Relaxed surfaces of MoSiGe (P3212)

Miller indices refer to the conventional cell with roughly a = 4.7 Å, c = 6.7 Å. A slab's termination, or an adsorbate's site, needn't be the most stable one. Unless it was free, the lattice is the bulk crystal's, which may come from another functional.

A (0001) slab (6 Ge, 6 Mo and 6 Si atoms), relaxed in r2SCAN:
18
Lattice="4.6915 0 0 -2.3458 4.063 0 0 0 25.7119" pbc="T T F"
Ge 2.265 2.637 7.114
Si 0.066 1.407 7.311
Mo -0.04 4.039 7.497
Ge 3.575 0.675 9.515
Si -1.252 3.351 9.481
Mo 1.177 2.05 9.584
Ge 1.165 0.644 11.732
Si 1.187 3.398 11.75
Mo -1.153 2.034 11.757
Si -0.004 1.336 13.962
Ge 2.371 2.732 13.979
Mo 0.008 4.044 13.955
Mo 1.159 2.018 16.128
Ge 3.549 0.629 16.197
Si -1.182 3.472 16.231
Mo -1.172 2.078 18.215
Si 1.16 3.302 18.401
Ge 1.195 0.783 18.598

A (11-21) slab (15 Ge, 15 Mo and 15 Si atoms), relaxed in r2SCAN:
45
Lattice="8.1622 0 0 -4.1173 7.0477 0 0 0 24.2116" pbc="T T F"
Ge 4.002 6.292 7.166
Ge 5.142 3.44 7.429
Si 2.621 3.868 7.415
Mo 1.319 1.597 7.522
Si 3.806 0.739 7.564
Ge 0.128 3.875 7.778
Mo -1.731 5.676 7.831
Si 7.013 1.395 8.034
Mo 1.553 6.121 8.113
Si 1.299 0.045 9.545
Ge 2.71 2.357 9.484
Mo 4.026 4.712 9.58
Mo 5.23 1.764 9.841
Si -1.612 4.051 9.769
Ge -0.317 6.399 9.894
Si 1.482 4.553 10.169
Mo 0.171 2.255 10.293
Ge 2.889 6.939 10.267
Mo 2.713 0.816 11.737
Si 4.046 3.163 11.742
Ge -2.735 5.506 11.697
Si 5.207 0.168 12.106
Ge 6.537 2.485 12.106
Mo -0.251 4.88 12.106
Si 0.216 0.676 12.47
Ge 1.543 3.05 12.515
Mo 2.908 5.389 12.474
Ge 4.061 1.582 13.944
Mo 5.432 3.92 13.919
Si -1.407 6.211 14.042
Ge 1.094 5.589 14.317
Mo 6.574 0.993 14.37
Si -0.28 3.286 14.443
Mo 1.564 1.44 14.632
Si 2.955 3.779 14.667
Ge 4.24 6.164 14.728
Mo 4.028 0.016 16.098
Si 5.356 2.346 16.177
Mo 1.183 4.004 16.38
Ge -1.31 4.7 16.433
Si 2.29 6.294 16.648
Mo 4.285 4.579 16.69
Ge -0.097 1.762 16.783
Si -2.573 6.849 16.797
Ge 2.941 2.217 17.045

A (2-1-11) slab (15 Ge, 15 Mo and 15 Si atoms), relaxed in r2SCAN:
45
Lattice="8.1622 0 0 4.1173 7.0477 0 0 0 24.1914" pbc="T T F"
Ge 9.762 4.884 7.155
Si 2.982 2.498 7.359
Ge 6.48 5.478 7.398
Mo 4.378 0.159 7.502
Si 8.226 2.932 7.557
Mo 1.2 0.728 7.811
Ge 5.528 2.42 7.881
Si 11.01 6.994 7.905
Mo 4.115 4.711 8.115
Si 8.43 5.603 9.395
Ge 3.002 0.939 9.575
Mo 9.83 3.292 9.578
Ge 7.962 1.429 9.827
Mo 6.62 3.779 9.839
Si 5.3 6.163 9.858
Si 4.153 3.151 10.217
Ge 10.929 5.563 10.179
Mo 5.482 0.807 10.303
Si 1.599 1.708 11.72
Ge 8.428 4.086 11.736
Mo 7.088 6.393 11.704
Si 6.606 2.247 12.096
Ge 5.284 4.55 12.096
Mo 12.079 6.932 12.096
Ge 4.099 1.602 12.455
Mo 2.783 3.922 12.488
Si 9.597 6.298 12.472
Mo 8.416 2.491 13.888
Ge 1.562 0.187 14.012
Si 7.063 4.82 13.974
Si 3.883 5.35 14.333
Ge 6.629 0.664 14.365
Mo 5.276 3.008 14.352
Ge 9.553 4.698 14.616
Mo 8.194 7.038 14.613
Si 2.788 2.365 14.797
Mo 5.735 5.641 16.077
Si 8.448 0.838 16.286
Ge 7 3.265 16.311
Mo 10.644 6.148 16.38
Si 5.197 1.194 16.634
Mo 9.532 3.117 16.689
Ge 3.88 3.986 16.794
Si 8.217 5.502 16.833
Ge 2.736 0.852 17.037

A (10-11) slab (18 Ge, 18 Mo and 18 Si atoms), relaxed in r2SCAN with the first 22 atoms held:
54
Lattice="8.1622 0 0 2.6966 8.9872 0 0 0 25.0026" pbc="T T F"
Ge 2.295 0.558 10.77
Si 7.96 1.282 10.761
Ge 3.644 5.052 10.77
Si 9.308 5.775 10.761
Si 4.793 1.011 11.335
Si 6.142 5.504 11.335
Si 2.295 2.989 11.918
Mo 7.968 3.743 11.911
Si 3.644 7.482 11.918
Mo 9.316 8.237 11.911
Mo 4.785 3.462 12.506
Mo 6.133 7.956 12.506
Mo 0.947 0.929 13.068
Ge 6.601 1.67 13.084
Mo 2.295 5.423 13.068
Ge 7.949 6.164 13.084
Ge 3.456 1.412 13.631
Ge 4.804 5.906 13.631
Ge 9.109 3.412 14.241
Si 6.611 4.135 14.232
Ge 10.458 7.906 14.241
Si 7.96 8.629 14.232
Ge 6.315 6.872 7.259
Si 3.892 7.411 7.386
Si 7.526 2.471 7.93
Si 8.898 7.073 7.951
Si 3.678 0.262 8.338
Si 4.993 4.703 8.43
Mo 2.588 5.468 8.528
Mo 1.206 0.802 8.551
Mo 7.482 5.085 9.014
Mo 6.175 0.562 9.081
Ge 1.232 3.313 9.301
Ge 2.532 7.826 9.574
Mo 3.675 2.564 9.68
Mo 5.046 7.035 9.708
Ge 6.178 3.05 10.021
Ge 7.518 7.571 10.085
Si 3.413 3.924 14.977
Si 4.762 8.361 14.975
Mo 5.224 2.114 15.281
Mo 6.596 6.6 15.309
Si 7.734 1.358 15.536
Si 9.002 5.869 15.615
Mo 3.311 6.3 15.911
Mo 2.088 1.782 15.998
Mo 7.645 3.786 16.405
Mo 9.034 8.398 16.408
Ge 3.887 0.005 16.658
Ge 5.29 4.758 16.788
Ge 3.36 8.703 17.144
Ge 1.901 4.25 17.221
Si 4.036 2.642 17.498
Ge 6.324 1.779 17.754
